Relaxed structures from a DFT study of interstitial H near the interface of HfO2/SiO2 on Si(110)

They can include metastable forms and reference structures, such as a clean host or a free molecule. Learned potentials proposed many of the starting structures, and made any amorphous part.

A periodic cell (H9Hf68O260Si244, charge -1), relaxed in HSE06:
581
Lattice="10.8885 11.549 0 -10.8885 11.549 0 -0.6497 0.8591 35.8661" pbc="T T T"
Si 2.406 5.868 0.188
Si -8.303 9.903 0.187
Si 2.399 17.438 0.171
Si -2.854 6.001 0.329
Si 1.178 7.922 0.325
Si -4.154 7.983 0.27
Si 6.721 7.992 0.277
Si 2.556 9.874 0.255
Si -2.976 10.054 0.342
Si 7.907 10.061 0.336
Si -2.857 17.57 0.32
Si 1.187 19.504 0.295
Si -4.102 15.532 0.408
Si 6.767 15.526 0.385
Si 6.501 11.953 0.521
Si -2.758 13.613 0.53
Si 8.115 13.613 0.531
Si -8.294 13.709 0.502
Si 2.589 13.709 0.48
Si 1.117 15.52 0.546
Si 1.115 3.961 0.563
Si -9.634 11.79 0.566
Si 1.245 11.789 0.566
Si -4.369 11.95 0.554
Si 3.936 5.975 2.095
Si 3.929 17.531 2.084
Si -5.572 7.921 2.184
Si 5.312 7.922 2.195
Si -6.99 9.814 2.198
Si 3.89 9.81 2.235
Si -1.545 5.994 2.313
Si -0.158 7.93 2.295
Si -1.548 9.868 2.272
Si -5.524 15.632 2.312
Si 5.348 15.631 2.292
Si -1.53 17.554 2.296
Si -0.147 19.495 2.277
Si -1.555 21.42 2.27
Si -1.439 2.107 2.43
Si -5.697 11.765 2.421
Si 5.183 11.767 2.401
Si -6.943 13.74 2.403
Si -1.428 13.66 2.43
Si 3.932 13.739 2.389
Si -0.107 0.179 2.455
Si -0.191 4.07 2.465
Si -0.105 11.73 2.462
Si -0.181 15.624 2.457
Si 2.598 5.997 4.122
Si 2.597 17.552 4.115
Si -2.881 6.008 4.232
Si -4.267 7.907 4.167
Si 1.196 7.901 4.218
Si 6.624 7.905 4.17
Si -8.307 9.806 4.184
Si -2.886 9.819 4.213
Si 2.575 9.803 4.21
Si 7.999 9.821 4.211
Si 6.643 11.744 4.242
Si 6.663 15.631 4.237
Si -2.868 17.562 4.223
Si 1.198 19.458 4.207
Si 1.215 4.098 4.318
Si -9.632 11.742 4.31
Si -4.238 11.745 4.255
Si 1.255 11.742 4.318
Si -8.34 13.716 4.283
Si -2.893 13.679 4.263
Si 2.546 13.716 4.277
Si 7.988 13.677 4.261
Si -4.213 15.635 4.252
Si 1.217 15.652 4.314
Si 3.92 5.984 6.099
Si -5.605 7.901 6.099
Si 5.285 7.897 6.103
Si -6.947 9.823 6.12
Si -1.525 9.816 6.146
Si 3.941 9.819 6.135
Si 5.283 11.754 6.148
Si -5.595 15.619 6.149
Si 5.287 15.619 6.139
Si -1.52 17.547 6.149
Si 3.919 17.537 6.093
Si -0.142 19.454 6.148
Si -1.526 21.367 6.144
Si -1.519 2.135 6.179
Si -0.163 4.073 6.225
Si -1.525 5.994 6.151
Si -0.144 7.899 6.154
Si -0.164 11.747 6.167
Si 10.725 11.748 6.161
Si -5.602 11.756 6.156
Si -6.947 13.692 6.166
Si -1.515 13.685 6.183
Si 3.938 13.692 6.16
Si -0.16 15.625 6.223
Si -2.9 5.988 8.047
Si -4.276 7.895 8.03
Si 6.613 7.892 8.033
Si -9.659 11.748 8.028
Si 1.23 11.747 8.033
Si -2.896 17.537 8.048
Si 1.212 4.053 8.143
Si 2.581 5.967 8.067
Si 1.233 7.907 8.062
Si -8.301 9.83 8.057
Si -2.91 9.813 8.063
Si 2.587 9.826 8.069
Si 7.977 9.812 8.062
Si -4.252 11.757 8.072
Si 6.634 11.756 8.065
Si -8.312 13.685 8.079
Si -2.883 13.683 8.109
Si 2.575 13.684 8.073
Si 8.001 13.683 8.104
Si -4.246 15.604 8.072
Si 1.213 15.605 8.142
Si 6.638 15.605 8.063
Si 2.581 17.52 8.062
Si 1.233 19.46 8.059
Si -1.472 5.999 9.904
Si -5.642 7.889 9.948
Si -0.188 11.728 9.87
Si -1.47 17.548 9.906
Si -0.191 23.278 9.863
Si -1.485 2.122 10.009
Si 3.915 5.929 10.032
Si -0.136 7.919 9.964
Si 5.246 7.884 9.951
Si -6.978 9.829 10.023
Si -1.534 9.817 9.972
Si 3.91 9.824 10.033
Si -5.619 11.754 9.981
Si 5.266 11.752 9.976
Si -6.996 13.686 10.028
Si -1.48 13.672 10.017
Si 3.892 13.686 10.019
Si -5.58 15.576 10.011
Si 5.304 15.577 10.001
Si 3.915 17.483 10.026
Si -0.136 19.469 9.964
Si -1.537 21.366 9.973
Si -0.163 4.071 10.069
Si -0.158 15.622 10.071
Si -9.772 11.727 11.749
Si -2.809 5.997 11.783
Si -4.187 7.88 11.772
Si 6.7 7.874 11.775
Si 1.126 11.725 11.753
Si 2.366 13.714 11.843
Si -4.03 15.568 11.804
Si 6.853 15.568 11.793
Si -2.802 17.546 11.792
Si 1.242 7.862 11.872
Si -2.853 9.823 11.933
Si 8.026 9.82 11.932
Si -4.219 11.767 11.854
Si 6.663 11.764 11.85
Si -8.526 13.713 11.852
Si 1.24 19.415 11.874
Si 2.539 5.933 11.982
Si -8.371 9.841 11.957
Si 2.522 9.836 11.97
Si -2.778 13.602 11.981
Si 8.102 13.601 11.968
Si 2.542 17.488 11.978
Si 1.023 4.063 12.123
Si 1.031 15.616 12.125
Si -5.517 15.647 13.523
Si 5.37 15.648 13.514
Si -5.738 11.98 13.602
Si 5.147 11.976 13.604
Si -7.052 13.89 13.593
Si 3.837 13.888 13.584
Si -5.508 8.007 13.669
Si 5.38 7.995 13.673
Si -6.798 9.919 13.732
Si 4.098 9.91 13.748
Si -0.123 11.697 13.702
Si -0.146 23.239 13.692
Si -1.623 5.98 13.784
Si 4.066 5.998 13.79
Si -0.09 7.762 13.769
Si -1.399 9.676 13.834
Si -1.611 17.532 13.794
Si 4.071 17.554 13.784
Si -0.088 19.323 13.779
Si -1.418 21.22 13.838
Si -1.679 1.879 14.097
Si -0.465 3.976 14.134
Si -1.658 13.433 14.109
Si -0.45 15.531 14.143
O -9.671 11.823 14.658
O 1.241 11.838 14.67
H -2.612 6.195 14.875
H -5.025 12.234 14.855
H 5.863 12.238 14.854
H -2.598 17.74 14.889
O -4.542 8.335 14.953
O 6.348 8.303 14.959
O -7.594 14.331 15.118
O 3.288 14.333 15.105
O 0.813 7.752 15.172
O -5.257 15.505 15.188
O 5.626 15.506 15.181
O 0.812 19.343 15.183
O 3.508 5.47 15.278
O -2.144 9.314 15.264
O 3.505 17.024 15.268
O -2.155 20.855 15.273
O -7.055 9.694 15.351
O 3.856 9.679 15.37
O -2.622 13.012 15.402
O 8.226 12.996 15.37
O 0.215 4.218 15.639
O 0.224 15.773 15.653
Si -6.779 15.58 15.841
Si 4.102 15.582 15.828
Si -3.62 9.226 15.929
Si 7.26 9.197 15.943
O -4.03 10.792 16.088
O 6.834 10.76 16.102
Si -9.656 11.514 16.232
Si 1.256 11.49 16.237
O 0.432 10.105 16.341
O 0.404 21.684 16.386
Si 0.909 8.575 16.549
Si -3.248 12.118 16.629
Si 7.603 12.11 16.607
Si 0.897 20.154 16.569
Si 3.434 9.848 16.901
Si -7.465 9.891 16.88
O -8.212 11.329 16.915
O 2.689 11.289 16.941
O 0.503 12.643 17.013
O -10.392 12.694 16.982
Si -0.179 4.481 17.176
O 2.404 8.616 17.159
Si -0.16 16.019 17.195
O 2.397 20.21 17.169
O -1.535 5.363 17.322
O -3.716 8.505 17.349
O 7.17 8.455 17.356
O -6.838 15.47 17.425
O 4.034 15.467 17.411
O -1.521 16.886 17.37
O -4.323 12.959 17.524
O 6.522 12.952 17.494
O -2.09 11.614 17.641
O 8.78 11.635 17.609
O -0.066 8.004 17.67
O -0.071 19.549 17.681
O -0.517 3.139 18
O 1.002 5.231 17.982
O -0.484 14.668 18.008
O 1.024 16.776 17.995
O 4.502 9.824 18.11
O -6.375 9.905 18.071
Si 0.454 1.921 18.374
Si 0.472 13.441 18.391
O -3.87 5.897 18.611
Si -2.283 5.756 18.678
Si -2.267 17.26 18.733
O -3.854 17.401 18.666
O 1.925 13.838 18.988
O -8.983 13.872 18.98
O -1.929 7.327 19.127
Si -4.354 13.334 19.108
Si 6.503 13.345 19.078
Hf -4.058 7.935 19.181
Si -0.424 7.977 19.223
O -1.921 18.84 19.168
Hf -4.05 19.446 19.198
Si -0.43 19.526 19.236
O 7.287 14.712 19.305
Hf -7.246 15.269 19.346
Hf 3.637 15.253 19.33
O -3.582 14.702 19.363
Hf -1.763 11.101 19.508
Hf 9.096 11.111 19.469
O -0.121 0.991 19.603
Si 1.2 5.496 19.591
O -6.143 7.889 19.63
Si -6.669 9.47 19.63
O -0.11 12.536 19.635
Si 1.221 17.067 19.599
O 4.79 7.847 19.732
Si 4.218 9.406 19.678
O -5.873 13.58 19.723
O 4.997 13.6 19.717
O 2.782 5.51 19.82
O 2.807 17.107 19.817
O -3.163 9.598 19.901
O 7.698 9.609 19.852
O 7.244 12.15 19.93
O 0.55 6.944 19.975
O -0.511 9.409 19.966
O -3.616 12.142 19.972
O 0.565 18.509 19.985
O -0.535 20.972 19.95
O -1.932 5 20.061
O 2.726 9.717 20.149
O -8.159 9.784 20.092
O -1.903 16.499 20.112
O 0.508 4.342 20.472
O 0.562 15.886 20.471
O 4.996 16.335 20.465
O -5.89 16.296 20.564
Hf -3.919 4.55 20.691
O -5.631 10.09 20.697
O 5.218 10.11 20.727
Hf -3.901 16.067 20.773
O -4.219 6.725 20.994
Hf -9.305 12.994 21.037
Hf 1.609 12.993 21.06
O -7.906 14.472 21.108
O 2.994 14.486 21.108
O -4.175 18.223 21.052
Hf 4.447 18.186 21.387
O -1.848 11.242 21.538
O 9.009 11.3 21.499
Hf 4.539 6.591 21.585
Hf -3.97 10.732 21.614
Hf 6.895 10.755 21.582
O -7.739 11.994 21.706
O 3.176 12.012 21.746
Hf -0.817 4.773 21.928
O -10.203 11.173 21.946
Hf -6.291 13.594 21.897
Hf -0.793 16.134 21.944
O 0.737 11.183 21.991
Hf 4.587 13.635 21.955
O 6.367 14.614 22.024
O 3.033 19.497 21.986
O -1.385 7.38 22.098
O 3.135 7.919 22.073
Hf -8.448 9.984 22.101
O -4.492 14.572 22.096
O -1.331 19.025 22.12
Hf -0.885 9.382 22.25
Hf 2.506 9.975 22.153
Hf -0.913 21.003 22.231
O -2.881 5.029 22.498
O -2.785 16.558 22.547
O -3.099 9.194 22.643
O -5.262 11.974 22.597
O 5.658 12.009 22.612
O -3.12 20.75 22.55
O -1.434 2.974 22.708
O -1.443 14.375 22.74
O 0.975 2.108 22.794
Hf -3.211 7.105 22.823
O 1.024 13.701 22.808
O 3.372 17.122 22.765
Hf -3.128 18.667 22.832
O 0.967 8.741 22.91
O 0.575 5.565 22.956
O 0.495 17.076 22.987
O 0.921 20.338 22.96
O 3.522 5.552 23.053
O -5.331 7.419 23.069
O 5.653 7.408 23.154
Hf 10.06 12.461 23.19
Hf -0.714 12.38 23.26
Hf 1.744 18.524 23.436
Hf 1.85 6.962 23.52
O -7.166 10.023 23.706
O 3.841 10.071 23.723
O -7.143 14.213 23.684
O 3.757 14.44 23.69
Hf 7.561 14.535 23.724
O 8.185 12.611 23.812
Hf -3.308 14.403 23.812
O -1.049 10.451 23.893
O -2.639 12.451 23.893
O -1.179 22.069 23.875
O 5.964 16.263 24.42
Hf -6.037 11.729 24.54
O -4.885 16.16 24.486
Hf 3.998 16.394 24.499
Hf -6.058 8.528 24.582
O -4.717 10.178 24.615
Hf 5.019 11.701 24.582
O -2.573 6.626 24.731
Hf 4.867 8.511 24.654
O 6.328 10.157 24.652
Hf -9.098 13.801 24.714
Hf 1.949 13.832 24.729
Hf -6.837 16 24.708
O -4.793 13.342 24.804
O 6.04 13.468 24.798
O -2.569 18.297 24.782
O 3.296 18.655 24.808
O 3.227 7.446 24.944
O 0.069 1.154 24.985
O 0.282 12.664 24.994
O 1.973 4.254 25.204
O -7.929 12.236 25.216
O 2.092 15.821 25.249
O 0.635 6.803 25.343
O 3.185 12.329 25.275
Hf -2.667 10.583 25.369
O 0.655 18.342 25.361
Hf 8.263 10.512 25.452
O -2.944 3.549 25.639
O -2.979 15.044 25.7
O -1.44 9.105 25.931
Hf -3.791 5.452 26.013
O -5.045 7.136 25.96
O -5.044 18.607 26.02
O -1.125 20.801 26.015
Hf -1.149 7.281 26.117
Hf -3.747 16.975 26.053
Hf -1.1 18.907 26.132
O -1.819 11.936 26.41
O -6.476 9.256 26.543
O 8.769 12.072 26.48
O -6.772 14.437 26.529
O 3.803 5.459 26.585
O 4.532 9.252 26.623
O -5.804 11.939 26.635
O 3.911 16.963 26.622
Hf 1.703 5.684 26.749
O 5.332 11.81 26.657
Hf 6.5 13.869 26.745
O -9.456 13.621 26.837
Hf -4.645 13.92 26.767
Hf 1.762 17.221 26.777
O 1.653 13.607 26.883
Hf -11.076 12.1 27.05
O 7.397 9.767 27.112
O -3.66 10.094 27.068
Hf -0.01 12.059 27.059
O 4.444 14.102 27.218
Hf -7.74 12.462 27.337
O -2.291 17.681 27.331
O -2.392 6.17 27.354
Hf 4.409 7.312 27.444
Hf -6.458 7.352 27.416
O 1.79 10.817 27.387
O -9.221 10.92 27.362
Hf 3.307 12.352 27.419
O 6.242 15.806 27.406
O -4.76 15.857 27.432
O 0.035 4.716 27.54
O 2.397 7.533 27.615
O 0.165 16.243 27.576
O 2.415 19.099 27.575
Hf 5.743 10.172 27.935
Hf -5.34 10.272 27.875
O -0.185 7.459 27.986
O -0.154 19.012 27.997
O -3.655 13.096 28.234
Hf 1.101 20.634 28.23
Hf 1.143 9.029 28.29
O 2.351 4.605 28.407
Hf -6.616 15.633 28.367
Hf 4.428 15.736 28.417
O -0.498 1.771 28.501
O -0.443 10.447 28.503
O -0.362 13.302 28.492
H -5.849 13.79 28.475
O 2.488 16.119 28.452
O -0.53 22.026 28.495
Hf 0.92 3.13 28.639
O 6.836 13.249 28.566
Hf 1.066 14.611 28.692
O -5.599 8.541 28.879
O 5.341 8.459 28.919
O -6.805 11.431 28.946
Hf -1.179 5.737 28.989
O 4.336 11.44 29.032
Hf -1.099 17.252 28.984
O -6.133 17.557 29.031
O 4.924 17.64 28.983
O -8.238 13.588 29.108
O 2.668 13.396 29.268
O 8.047 11.331 29.696
O -2.632 16.232 29.723
O -2.675 4.665 29.769
O -2.714 11.295 29.77
Si -3.438 12.734 29.775
Si -1.244 10.686 29.901
Si -1.381 22.218 29.867
Si 7.323 12.747 30.001
O 1.743 20.544 30.028
O 0.147 4.407 30.12
O 1.783 8.976 30.09
O 0.2 15.897 30.13
O 4.698 14.875 30.332
Hf -6.76 12.815 30.424
O -6.363 14.971 30.409
O -1.679 20.763 30.399
O -1.445 9.253 30.538
Hf 5.342 7.188 30.6
Hf -5.509 7.277 30.573
O -4.839 12.533 30.56
Hf 4.13 12.705 30.593
O -2.527 13.791 30.572
O -1.2 6.778 30.669
O 8.351 13.778 30.674
O -1.136 18.325 30.655
O -3.658 7.744 30.922
O -0.305 11.578 30.865
O -0.455 23.057 30.887
O 6.047 12.496 30.951
Si -2.726 15.323 31.042
O -3.671 19.089 30.98
Si -2.721 3.778 31.106
Si -2.098 7.974 31.237
Si -2.125 19.458 31.208
O -6.889 8.418 31.33
O 4.03 8.408 31.38
Si 2.441 8.512 31.504
Si 2.413 20.112 31.451
O 0.412 2.369 31.588
Si 0.044 3.95 31.687
O 0.473 13.931 31.729
Si 0.048 15.497 31.709
Si 5.206 15.642 31.719
O 4.892 17.198 31.671
O -4.121 15.454 31.83
Si -5.723 15.657 31.758
O -6.024 17.213 31.814
O 1.825 7.076 31.93
O 6.793 15.464 31.933
O 1.782 18.699 31.93
O -7.542 11.932 32.044
O -1.495 4.13 32.132
O 3.326 11.817 32.15
Si -11.088 12.501 32.115
O -1.511 15.66 32.094
Si -0.154 12.496 32.164
O 1.111 4.692 32.644
O -8.824 9.647 32.579
O 1.097 16.294 32.643
O 2.041 9.546 32.669
O -2.014 8.266 32.828
O 4.416 14.738 32.836
O -1.961 19.858 32.772
O -1.567 12.665 32.934
O 9.317 12.693 32.946
O -6.423 14.721 32.897
Si -8.531 11.157 33.062
O -9.965 11.895 33.086
Si 1.306 6.219 33.18
Si 2.322 11.054 33.157
O 0.907 11.824 33.167
Si 1.289 17.819 33.173
O -0.161 6.65 33.669
O -0.173 18.223 33.697
Si -1.314 7.659 34.12
Si -1.324 19.255 34.099
O 2.278 6.417 34.486
Si -1.917 12.716 34.501
Si 8.981 12.726 34.513
Si -6.518 14.656 34.502
Si 4.361 14.661 34.457
O 2.28 18.005 34.468
O -8.098 11.016 34.645
O 2.785 10.942 34.723
H -5.703 8.802 34.944
O -2.713 11.354 34.897
O 8.186 11.362 34.904
O -2.736 14.056 34.927
O 8.163 14.064 34.941
O 2.823 14.657 34.95
O -2.449 18.451 34.932
O -2.41 6.835 34.972
O -0.636 8.833 35.011
H 5.173 8.805 34.952
O 5.046 13.29 35.005
O -8.064 14.655 34.972
O -5.773 16.001 35.035
O 5.123 16 34.983
O -0.644 20.423 34.996
O -5.844 13.283 35.054
O -0.498 1.271 35.254
H -0.469 4.636 35.286
O -0.518 12.814 35.262
H -0.484 16.195 35.283
